Relaxed structures from a DFT study of an O vacancy near the interface of amorphous Al2O3 on amorphous InGaZnO4

They can include metastable forms and reference structures, such as a clean host or a free molecule. Learned potentials proposed many of the starting structures, and made any amorphous part.

A reaction's end (Al52Ga20H2In20O157Zn20), relaxed in r2SCAN:
271
Lattice="11 0 0 0 11 0 0 0 25.6374" pbc="T T T"
O 7.568 9.481 0.225
O 0.274 9.914 0.244
Ga 8.293 3.778 0.335
In 2.557 3.955 0.511
Zn 6.934 0.25 0.69
Zn 3.535 0.543 0.687
O 5.699 7.186 0.664
Ga 5.68 5.303 1.095
O 8.954 5.354 1.114
In 3.57 7.518 1.083
O 1.381 7.718 1.13
In 9.407 9.089 1.057
O 5.828 3.231 1.189
In 10.941 6.145 1.172
O 3.826 5.394 1.32
O 3.065 2.202 1.647
O 9.082 2.682 1.617
Zn 10.986 2.889 1.646
O 3.34 9.806 1.589
O 0.395 0.968 1.742
Zn 1.463 9.637 1.847
O 0.927 4.473 2.179
O 5.815 0.284 2.352
O 9.646 7.55 2.541
O 8.795 10.598 2.47
Ga 5.802 2.114 2.585
O 6.387 5.552 2.878
Zn 8.445 5.824 2.981
Ga 10.368 0.298 3.101
O 4.297 7.698 3.091
Ga 2.841 2.024 3.446
Zn 8.858 2.875 3.525
O 0.404 9.727 3.502
In 4.277 9.876 3.486
O 1.057 6.716 3.703
O 7.168 2.078 3.825
O 4.594 2.677 3.899
Zn 4.991 4.689 3.996
Ga 1.335 4.872 3.976
Ga 10.739 7.979 3.979
O 2.904 0.352 4.146
In 7.385 10.916 4.145
O 9.357 4.552 4.268
Zn 2.879 7.115 4.282
In 6.034 7.32 4.301
O 1.621 3.004 4.361
O 10.103 1.463 4.496
O 6.033 9.383 4.456
O 3.203 5.182 4.567
O 7.933 6.891 5.006
Zn 1.608 10.186 5.042
O 2.964 8.831 5.133
Ga 5.706 2.414 5.519
O 6.176 4.219 5.542
O 8.774 10.064 5.497
Zn 0.116 2.956 5.669
O 10.658 8.121 5.777
O 6.578 0.883 5.945
O 0.846 4.91 5.899
In 8.283 4.984 5.978
O 5.051 6.817 6.123
In 2.785 4.051 6.391
In 9.772 0.547 6.513
O 4.128 2.327 6.59
In 8.674 8.239 6.612
Zn 0.288 6.534 6.748
O 0.832 10.749 6.731
In 3.88 8.292 6.944
O 9.706 2.636 7.027
Zn 2.725 0.929 7.109
O 1.483 2.53 7.181
O 4.137 10.395 7.313
Zn 5.646 5.39 7.377
O 9.405 6.296 7.395
O 1.746 7.678 7.611
In 6.348 10.822 7.68
O 7.425 4.435 7.806
O 7.026 8.807 7.796
Ga 0.811 9.29 7.895
O 3.991 4.511 8.033
O 8.428 0.412 8.165
In 8.08 2.558 8.524
O 6.066 1.886 8.639
Ga 4.397 2.715 8.558
O 10.108 9.031 8.598
In 0.245 3.054 8.81
Zn 8.533 5.518 9.038
O 3.317 1.17 9.113
O 4.191 8.323 9.053
Ga 3.865 10.217 9.222
O 5.926 6.112 9.26
O 1.944 9.761 9.347
O 10.942 1.107 9.507
Zn 2.25 7.591 9.58
O 9.441 3.815 9.651
In 6.306 8.146 9.661
O 5.686 10.399 9.812
O 1.698 3.894 10.015
In 9.347 10.949 10.028
Zn 1.637 0.521 10.107
Ga 9.991 7.901 10.121
O 8.319 7.075 10.223
Ga 4.697 5.283 10.332
O 4.539 3.418 10.381
O 0.486 6.913 10.37
Zn 6.096 1.281 10.551
O 8.05 1.531 10.588
O 3.205 6.402 10.759
Ga 2.887 3.005 11.204
O 9.786 9.37 11.288
In 1.206 5.32 11.605
O 2.185 1.392 11.69
In 9.194 2.86 11.732
O 3.394 9.357 11.809
O 5.908 8.488 11.934
O 5.451 5.929 12.003
Zn 7.543 6.29 11.973
Ga 4.238 7.509 11.955
O 5.205 1.238 12.228
O 10.975 3.66 12.268
O 8.139 4.55 12.395
Zn 5.004 10.337 12.368
O 2.852 4.236 12.544
O 10.118 1.046 12.722
Ga 0.938 1.252 13.021
Ga 9.821 8.945 13.092
O 8.319 7.773 13.191
Ga 2.304 9.105 13.308
Zn 4.37 4.915 13.429
O 0.562 8.268 13.418
O 3.288 7.346 13.495
O 0.587 5.613 13.636
Ga 5.935 2.058 13.666
O 7.792 2.19 13.727
Ga 6.704 8.45 13.742
O 1.541 10.739 13.888
O 5.892 3.859 14.024
O 6.258 10.207 14.029
Al 0.089 3.987 14.066
Al 7.77 4.074 14.055
O 0.999 2.486 14.331
O 9.521 9.946 14.584
Al 0.661 6.976 14.656
In 9.317 1.077 14.757
O 9.453 3.77 14.837
O 7.507 5.606 15.015
O 3.142 9.235 15.087
O 5.759 7.639 15.197
Al 3.691 7.513 15.309
O 5.327 1.467 15.352
O 4.176 5.705 15.35
O 10.223 7.232 15.627
Al 1.969 10.438 15.625
Al 6.185 10.946 15.631
O 2.012 6.779 15.731
O 3.112 3.405 15.819
Al 5.885 5.664 15.834
O 0.709 4.269 16.05
Al 9.86 8.979 16.045
Al 1.448 2.523 16.066
Al 2.491 5.053 16.069
Al 8.643 6.498 16.083
O 7.824 0.324 16.183
O 2.277 0.992 16.294
Al 4.639 2.776 16.409
O 8.216 8.279 16.353
O 0.499 9.661 16.367
O 10.562 1.87 16.478
Al 9.805 3.56 16.658
O 5.799 4.101 16.789
O 5.541 9.782 16.778
Al 6.533 8.26 16.89
O 8.952 5.134 17.206
O 8.098 2.796 17.26
O 6.683 6.453 17.331
O 3.995 7.669 17.291
O 2.76 10.163 17.697
Al 7.918 1.128 17.753
Al 7.26 4.265 17.831
O 2.553 5.207 17.847
Al 4.219 9.315 17.845
O 4.326 1.935 17.919
O 1.582 2.573 18.043
Al 2.667 1.048 18.128
Al 1.02 9.577 18.075
Al 2.771 6.872 18.323
O 10.378 3.512 18.468
Al 10.911 1.761 18.564
Al 1.19 4.289 18.62
O 1.414 7.946 18.572
O 10.215 9.064 18.558
O 6.508 0.549 18.657
O 9.373 0.721 18.663
O 6.763 8.544 18.692
O 0.903 0.199 18.819
O 0.166 5.753 18.892
Al 9.524 5.046 19.148
Al 7.206 6.836 19.093
O 8.937 6.8 19.305
Al 10.725 7.436 19.263
Al 5.126 1.523 19.473
O 4.564 9.345 19.637
Al 9.484 10.265 19.643
H 8.199 2.804 19.826
Al 6.391 9.99 19.788
O 3.352 0.897 19.882
O 3.487 6.722 19.945
H 8.68 2.31 20.097
O 1.876 4.233 20.342
O 5.993 6.373 20.315
O 0.43 1.916 20.417
O 5.943 2.817 20.501
O 8 10.186 20.52
Al 0.968 0.207 20.702
Al 4.855 7.76 20.741
Al 6.05 4.629 20.83
O 5.573 0.357 20.882
O 9.731 4.719 20.91
O 2.07 9.769 20.857
Al 3.76 10.482 20.942
O 0.088 7.493 20.998
Al 2.92 5.482 21.057
O 10.446 10.367 21.076
Al 1.269 2.993 21.468
O 6.211 8.761 21.459
O 4.344 4.595 21.666
Al 0.023 5.795 21.793
Al 1.652 8.186 21.774
Al 6.58 1.658 21.86
O 3.611 8.228 22.006
O 1.794 6.284 22.147
Al 7.581 9.622 22.144
O 8.238 2.349 22.325
O 7.158 4.856 22.301
Al 8.854 4.208 22.385
O 0.984 0.492 22.523
O 2.667 2.471 22.51
O 0.386 3.972 22.622
O 3.858 10.938 22.759
Al 4.116 3.377 22.943
Al 10.6 10.255 22.868
O 6.953 0.092 23.018
O 9.054 9.09 22.997
O 9.751 5.948 23.067
O 5.586 2.409 23.151
Al 2.455 0.859 23.305
O 0.761 8.873 23.275
O 5.02 6.431 23.611
Al 4.136 7.899 23.637
Al 6.575 5.758 23.725
Al 9.266 7.471 23.763
Al 5.327 10.821 23.762
Al 8.714 1.751 23.927
O 9.998 0.541 24.203
O 9.307 3.564 24.24
O 7.571 7.169 24.2
Al 0.096 3.936 24.332
O 5.344 9.116 24.261
O 4.041 3.484 24.706
O 2.817 8.04 24.764
O 2.14 0.529 24.965
Al 5.7 2.647 25.041
Al 1.037 8.397 25.013
O 6.689 4.609 25.112
O 5.181 0.811 25.242
O 7.49 1.951 25.212
O 0.983 5.158 25.21
O 10.261 7.665 25.224
Al 6.55 8.223 25.212
O 0.586 2.58 25.346
Al 0.439 0.745 25.513

A reaction's end (Al52Ga20H2In20O157Zn20), relaxed in r2SCAN:
271
Lattice="11 0 0 0 11 0 0 0 25.6374" pbc="T T T"
O 7.593 9.503 0.205
O 0.291 9.91 0.21
Ga 8.292 3.773 0.34
In 2.545 3.951 0.551
O 5.661 7.158 0.566
Zn 3.583 0.543 0.72
Zn 7.093 0.29 0.812
Ga 5.675 5.288 1.104
O 8.953 5.357 1.076
In 3.562 7.521 1.1
O 1.393 7.723 1.117
In 9.427 9.093 1.052
O 5.855 3.231 1.184
In 10.944 6.149 1.184
O 3.825 5.391 1.323
O 9.085 2.673 1.6
O 3.332 9.803 1.591
O 0.388 0.961 1.728
O 3.082 2.201 1.661
Zn 10.988 2.887 1.67
Zn 1.453 9.65 1.855
O 0.936 4.484 2.155
O 5.792 0.308 2.341
O 8.73 10.67 2.372
O 9.637 7.559 2.522
Ga 5.748 2.134 2.595
O 6.379 5.571 2.851
Zn 8.427 5.851 2.958
Ga 10.315 0.313 3.071
O 4.272 7.699 3.096
Ga 2.808 2.043 3.463
Zn 8.831 2.903 3.515
O 0.35 9.743 3.478
In 4.229 9.885 3.514
O 1.03 6.733 3.686
O 7.134 2.124 3.814
O 4.554 2.716 3.905
Zn 4.949 4.736 3.978
Ga 1.3 4.892 3.981
Ga 10.706 7.99 3.989
In 7.327 10.956 4.138
O 2.865 0.375 4.166
O 9.376 4.585 4.219
O 1.542 3.021 4.304
Zn 2.852 7.134 4.314
In 6.016 7.345 4.307
O 10.056 1.487 4.452
O 5.993 9.409 4.464
O 3.165 5.199 4.586
O 7.928 6.911 4.97
Zn 1.549 10.208 5.045
O 2.925 8.863 5.142
O 8.748 10.073 5.413
Ga 5.683 2.479 5.513
O 6.148 4.283 5.511
Zn 0.104 2.97 5.645
O 10.646 8.165 5.79
O 6.509 0.92 5.927
O 0.82 4.943 5.91
In 8.301 5.003 5.944
O 5.003 6.864 6.118
In 9.73 0.565 6.445
In 2.758 4.151 6.461
O 4.108 2.428 6.613
In 8.62 8.271 6.571
O 0.789 10.792 6.743
Zn 0.254 6.564 6.767
O 9.697 2.667 7
In 3.852 8.345 6.967
Zn 2.698 0.972 7.096
O 1.475 2.561 7.152
Zn 5.664 5.435 7.309
O 9.364 6.345 7.383
O 4.091 10.46 7.367
O 1.719 7.705 7.63
In 6.284 10.878 7.68
O 7.397 4.443 7.759
O 6.985 8.883 7.788
Ga 0.763 9.31 7.876
O 8.385 0.454 8.104
O 4.013 4.59 8.127
In 8.047 2.577 8.474
Ga 4.377 2.729 8.55
O 6.033 1.892 8.638
In 0.194 3.084 8.742
O 10.074 9.078 8.651
Zn 8.465 5.562 8.99
O 4.163 8.375 9.094
O 3.233 1.253 9.156
O 5.954 6.167 9.205
Ga 3.804 10.277 9.281
O 1.888 9.807 9.354
O 9.389 3.863 9.606
Zn 2.216 7.664 9.591
In 6.306 8.198 9.647
O 10.789 1.26 9.732
O 1.687 3.904 9.933
O 5.577 10.479 9.964
In 9.252 10.892 9.952
Zn 1.498 0.542 10.092
Ga 4.621 5.296 10.109
O 8.305 7.074 10.248
Ga 9.967 7.917 10.152
O 4.546 3.416 10.389
O 0.489 6.969 10.425
Zn 6.045 1.403 10.585
O 8.002 1.527 10.598
O 3.178 6.398 10.726
Ga 2.843 2.937 11.078
O 9.752 9.371 11.347
In 1.252 5.346 11.533
In 9.264 2.85 11.557
O 2.15 1.354 11.694
O 3.395 9.365 11.808
O 5.426 5.923 11.899
Zn 7.495 6.211 11.88
Ga 4.23 7.527 11.896
O 5.912 8.476 11.97
O 10.981 3.728 12.151
Zn 5.083 10.358 12.239
O 5.224 1.294 12.326
O 8.212 4.525 12.428
O 2.752 4.118 12.478
O 10.129 1.181 12.85
Ga 0.972 1.254 13.072
Zn 4.271 4.903 13.137
Ga 9.794 8.854 13.108
O 8.32 7.631 13.28
Ga 2.305 9.101 13.292
O 3.273 7.348 13.457
O 0.564 8.234 13.462
O 0.747 5.54 13.743
Ga 6.71 8.396 13.727
Ga 5.915 2.126 13.754
Al 0.107 3.944 13.881
O 1.531 10.721 13.926
O 7.748 2.228 13.956
O 5.886 4.026 14.002
Al 7.952 4.013 14.061
O 6.3 10.14 14.068
O 1.045 2.548 14.369
O 9.503 9.895 14.592
Al 0.698 6.953 14.692
In 9.332 1.029 14.796
O 9.607 3.828 14.861
O 3.137 9.184 15.111
O 4.012 5.625 15.173
O 5.81 7.37 15.174
Al 5.719 5.344 15.315
O 7.573 5.317 15.331
Al 3.655 7.451 15.27
O 5.349 1.446 15.416
Al 1.968 10.391 15.641
O 10.254 7.217 15.668
Al 6.235 10.896 15.65
O 2.006 6.783 15.835
O 3.089 3.347 15.862
Al 1.463 2.468 16.116
Al 2.498 5.019 16.081
Al 9.849 8.962 16.054
O 7.862 0.322 16.236
Al 8.721 6.504 16.184
O 2.292 0.936 16.331
O 0.777 4.225 16.428
O 8.189 8.216 16.383
O 0.492 9.639 16.406
O 10.579 1.843 16.492
Al 4.583 2.704 16.468
Al 9.991 3.571 16.683
O 5.686 4.105 16.678
O 5.584 9.672 16.736
Al 6.464 8.048 16.886
Al 7.349 4.488 17.114
O 8.063 2.884 17.272
O 9.117 5.125 17.283
O 4.121 7.616 17.298
O 6.914 6.27 17.555
O 2.788 10.116 17.738
Al 7.919 1.19 17.767
Al 4.268 9.286 17.84
O 2.719 5.175 17.861
O 4.31 1.91 17.985
O 1.608 2.481 18.12
Al 1.048 9.54 18.105
Al 2.676 0.981 18.187
Al 2.865 6.841 18.329
O 10.389 3.452 18.542
Al 1.29 4.256 18.503
O 6.504 0.555 18.637
O 1.493 7.919 18.602
O 10.236 9.027 18.604
Al 10.939 1.741 18.677
O 6.761 8.524 18.676
O 9.341 0.8 18.752
O 0.886 0.147 18.865
O 0.296 5.742 18.885
Al 9.728 5.012 19.163
Al 7.302 6.948 19.199
H 7.785 3.787 19.264
Al 10.807 7.416 19.29
O 9.002 6.691 19.372
Al 5.134 1.507 19.514
H 7.716 4.511 19.473
O 4.608 9.319 19.643
Al 9.512 10.283 19.657
Al 6.407 9.997 19.761
O 3.374 0.825 19.934
O 3.588 6.67 19.968
O 1.904 4.202 20.308
O 6.108 6.184 20.285
O 0.454 1.872 20.484
O 6.023 2.869 20.466
O 8.013 10.138 20.493
Al 0.98 0.164 20.756
Al 4.918 7.689 20.776
O 2.051 9.712 20.845
O 5.635 0.36 20.884
O 9.75 4.67 20.917
Al 2.909 5.453 21.047
O 0.102 7.457 21.019
Al 3.752 10.373 20.982
Al 5.931 4.582 21.096
O 10.439 10.356 21.108
O 6.303 8.648 21.418
Al 1.301 2.994 21.467
O 4.268 4.53 21.737
Al 0.053 5.774 21.837
Al 1.657 8.171 21.798
Al 6.618 1.633 21.87
O 3.665 8.299 21.979
O 1.838 6.296 22.142
Al 7.608 9.595 22.137
O 8.27 2.334 22.264
Al 8.877 4.199 22.415
O 7.176 4.831 22.368
O 2.653 2.42 22.529
O 1.021 0.406 22.56
O 0.457 4.012 22.622
O 3.897 10.922 22.765
Al 10.605 10.228 22.904
O 6.977 0.074 23.001
Al 4.073 3.312 23.015
O 9.068 9.067 22.998
O 5.597 2.42 23.123
O 9.741 5.939 23.054
Al 2.48 0.809 23.334
O 0.766 8.831 23.276
O 5.07 6.454 23.4
Al 4.17 7.906 23.622
Al 6.592 5.782 23.773
Al 9.282 7.459 23.781
Al 5.363 10.823 23.793
Al 8.742 1.751 23.9
O 10.008 0.536 24.185
O 9.336 3.554 24.19
O 7.589 7.178 24.222
O 5.381 9.109 24.234
Al 0.125 3.932 24.337
O 4.047 3.461 24.745
O 2.843 8.011 24.735
O 2.174 0.527 24.993
Al 1.059 8.379 25.019
Al 5.721 2.632 25.06
O 6.68 4.608 25.108
O 5.205 0.825 25.239
O 7.517 1.964 25.18
O 0.993 5.168 25.198
O 10.283 7.652 25.22
Al 6.574 8.25 25.228
O 0.599 2.573 25.337
Al 0.464 0.743 25.519

A reaction's end (Al52Ga20H2In20O157Zn20), relaxed in r2SCAN:
271
Lattice="11 0 0 0 11 0 0 0 25.6374" pbc="T T T"
Ga 8.331 3.864 0.338
O 7.566 9.518 0.273
O 0.305 10.001 0.265
In 2.519 3.971 0.486
Zn 6.961 0.293 0.711
Zn 3.508 0.585 0.711
O 5.712 7.209 0.713
Ga 5.658 5.306 1.143
In 3.583 7.543 1.068
In 9.42 9.165 1.092
O 5.77 3.207 1.201
O 9.013 5.407 1.17
In 10.976 6.22 1.221
O 1.416 7.787 1.161
O 3.804 5.412 1.321
O 9.03 2.721 1.626
Zn 10.935 2.982 1.605
O 3.352 9.848 1.603
O 0.383 1.068 1.739
O 3.043 2.236 1.66
Zn 1.475 9.695 1.861
O 0.913 4.514 2.216
O 5.842 0.295 2.398
O 8.796 10.677 2.479
Ga 5.795 2.129 2.61
O 9.638 7.629 2.59
O 6.38 5.555 2.912
Zn 8.465 5.882 3.009
Ga 10.376 0.375 3.09
O 4.288 7.725 3.095
Ga 2.83 2.06 3.45
Zn 8.832 2.922 3.524
O 0.403 9.797 3.515
In 4.285 9.903 3.493
O 1.026 6.755 3.735
O 7.149 2.125 3.867
O 4.583 2.706 3.917
Zn 4.963 4.711 4.014
Ga 1.321 4.904 3.999
Ga 10.736 8.053 4.012
In 7.372 10.936 4.142
O 2.921 0.391 4.163
O 9.361 4.574 4.296
Zn 2.856 7.155 4.262
In 6.022 7.336 4.294
O 1.64 3.039 4.4
O 10.097 1.51 4.506
O 6.026 9.396 4.488
O 3.187 5.227 4.597
O 7.926 6.908 5.003
Zn 1.619 10.241 5.043
O 2.95 8.862 5.137
Ga 5.712 2.433 5.517
O 8.769 10.071 5.475
O 6.152 4.248 5.567
Zn 0.1 2.98 5.661
O 10.661 8.168 5.819
O 0.832 4.922 5.924
O 6.571 0.895 5.952
In 8.261 5.003 5.981
O 5.061 6.841 6.132
In 2.775 4.058 6.399
In 9.763 0.557 6.484
O 4.134 2.345 6.605
In 8.652 8.256 6.601
Zn 0.267 6.543 6.748
O 0.819 10.768 6.734
In 3.868 8.3 6.935
O 9.714 2.633 7.043
Zn 2.728 0.937 7.103
O 1.484 2.526 7.175
O 4.13 10.402 7.321
Zn 5.636 5.39 7.359
O 9.382 6.319 7.398
O 1.74 7.675 7.602
In 6.327 10.828 7.677
O 7.42 4.425 7.808
O 7.023 8.824 7.804
Ga 0.79 9.279 7.855
O 8.417 0.411 8.134
O 3.986 4.522 8.061
In 8.073 2.549 8.512
O 6.06 1.875 8.645
Ga 4.393 2.708 8.554
O 10.096 9.046 8.604
In 0.233 3.043 8.786
Zn 8.525 5.508 9.03
O 3.305 1.167 9.121
O 4.179 8.323 9.051
O 5.918 6.112 9.244
Ga 3.849 10.216 9.229
O 1.923 9.754 9.325
O 10.91 1.127 9.559
O 9.436 3.81 9.641
Zn 2.232 7.608 9.567
In 6.291 8.141 9.646
O 5.67 10.392 9.833
O 1.709 3.87 9.977
In 9.33 10.911 9.975
Zn 1.611 0.506 10.088
Ga 9.972 7.886 10.103
O 8.3 7.061 10.218
Ga 4.657 5.268 10.265
O 0.468 6.9 10.338
O 4.539 3.398 10.38
Zn 6.091 1.288 10.554
O 8.047 1.501 10.576
O 3.179 6.39 10.734
Ga 2.876 2.966 11.175
O 9.735 9.349 11.274
In 1.215 5.304 11.545
O 2.186 1.353 11.681
In 9.22 2.827 11.681
O 3.4 9.345 11.781
Zn 7.51 6.241 11.928
Ga 4.223 7.485 11.933
O 5.905 8.461 11.935
O 5.426 5.908 11.964
O 5.197 1.212 12.232
O 10.997 3.634 12.205
Zn 5.03 10.311 12.321
O 8.14 4.509 12.358
O 2.83 4.203 12.513
O 10.122 1.052 12.741
Ga 0.946 1.229 13.017
Ga 9.808 8.911 13.063
O 8.318 7.705 13.209
O 0.573 8.267 13.341
Ga 2.312 9.12 13.282
Zn 4.362 4.862 13.364
O 3.262 7.347 13.471
O 0.598 5.588 13.585
Ga 5.914 2.022 13.678
O 7.769 2.147 13.744
Ga 6.707 8.423 13.72
O 1.538 10.724 13.903
O 5.886 3.836 13.976
Al 0.106 3.956 13.985
Al 7.775 4.009 14.004
O 6.268 10.17 14.037
O 1.038 2.487 14.305
O 9.503 9.931 14.542
Al 0.699 6.971 14.565
In 9.317 1.067 14.756
O 9.483 3.74 14.767
O 7.502 5.511 15.026
O 3.134 9.21 15.082
O 5.775 7.564 15.181
O 4.131 5.676 15.288
Al 3.649 7.484 15.288
O 5.332 1.431 15.372
O 10.25 7.256 15.505
Al 1.964 10.407 15.643
Al 6.207 10.911 15.642
Al 5.83 5.653 15.748
O 1.986 6.753 15.705
O 3.104 3.377 15.822
Al 8.715 6.488 15.931
O 0.702 4.239 16.049
Al 2.474 5.028 16.049
Al 9.856 8.972 15.988
Al 1.45 2.492 16.052
O 7.845 0.295 16.206
O 2.271 0.966 16.298
O 8.226 8.217 16.313
O 10.579 1.848 16.448
Al 4.613 2.729 16.425
O 0.472 9.647 16.375
Al 9.909 3.563 16.592
O 5.775 4.077 16.724
O 5.552 9.72 16.758
Al 6.54 8.189 16.86
O 9.061 5.159 17.069
O 8.131 2.813 17.165
O 6.701 6.342 17.321
O 3.991 7.625 17.256
Al 7.383 4.379 17.41
O 2.739 10.12 17.674
Al 7.907 1.163 17.751
O 2.572 5.189 17.822
Al 4.208 9.274 17.814
O 4.285 1.893 17.932
O 1.566 2.559 18.046
Al 2.633 1.007 18.139
Al 0.997 9.557 18.09
Al 2.783 6.846 18.33
O 10.352 3.507 18.464
O 6.496 0.538 18.64
Al 10.905 1.776 18.615
Al 1.237 4.277 18.634
O 1.425 7.927 18.575
O 6.777 8.482 18.648
O 10.219 9.072 18.613
O 9.33 0.812 18.74
O 0.882 0.194 18.816
O 0.208 5.744 18.872
H 7.662 4.713 18.961
Al 9.586 5.043 19.117
Al 7.234 6.814 19.069
O 8.956 6.752 19.262
Al 10.739 7.426 19.285
Al 5.06 1.44 19.485
O 4.577 9.257 19.593
Al 9.482 10.306 19.667
Al 6.391 9.933 19.752
O 3.311 0.785 19.887
O 3.546 6.664 19.93
O 6.058 6.178 20.238
O 1.927 4.219 20.335
O 0.457 1.93 20.43
O 5.77 2.715 20.543
H 7.598 3.913 20.503
O 7.985 10.155 20.504
Al 0.99 0.205 20.713
Al 4.912 7.661 20.712
O 5.534 0.227 20.853
O 9.773 4.767 20.926
O 2.03 9.713 20.851
Al 6.039 4.512 21.012
O 0.067 7.468 21.014
Al 3.749 10.341 20.968
Al 2.938 5.473 21.078
O 10.437 10.411 21.093
O 6.297 8.606 21.386
Al 1.306 3.001 21.489
O 4.336 4.604 21.75
Al 1.604 8.181 21.794
Al 6.495 1.523 21.87
Al 8.499 3.97 21.858
Al 0.041 5.786 21.891
O 3.696 8.275 21.964
O 1.846 6.339 22.136
Al 7.577 9.562 22.132
O 8.196 2.215 22.274
O 1.004 0.488 22.522
O 2.704 2.439 22.489
O 7.08 4.843 22.504
O 0.511 4.037 22.633
O 3.847 10.896 22.777
Al 10.59 10.295 22.887
O 6.871 0.002 22.983
Al 4.117 3.348 22.983
O 9.06 9.114 23.013
O 5.572 2.353 23.173
Al 2.47 0.855 23.304
O 10.005 6.049 23.274
O 0.746 8.899 23.293
Al 4.142 7.911 23.629
O 5.031 6.451 23.673
Al 9.323 7.52 23.835
Al 5.296 10.79 23.808
Al 6.595 5.804 23.868
Al 8.741 1.834 23.957
O 10.013 0.598 24.205
O 9.291 3.549 24.313
Al 0.012 4.123 24.3
O 7.613 7.215 24.258
O 5.348 9.097 24.29
O 4.054 3.476 24.731
O 2.815 8.083 24.749
O 2.141 0.612 24.97
Al 1.043 8.462 25.041
Al 5.682 2.593 25.078
O 7.457 1.925 25.195
O 5.157 0.784 25.277
O 0.592 2.705 25.33
O 6.718 4.679 25.251
O 0.99 5.248 25.25
O 10.267 7.772 25.32
Al 6.565 8.252 25.264
Al 0.445 0.848 25.508
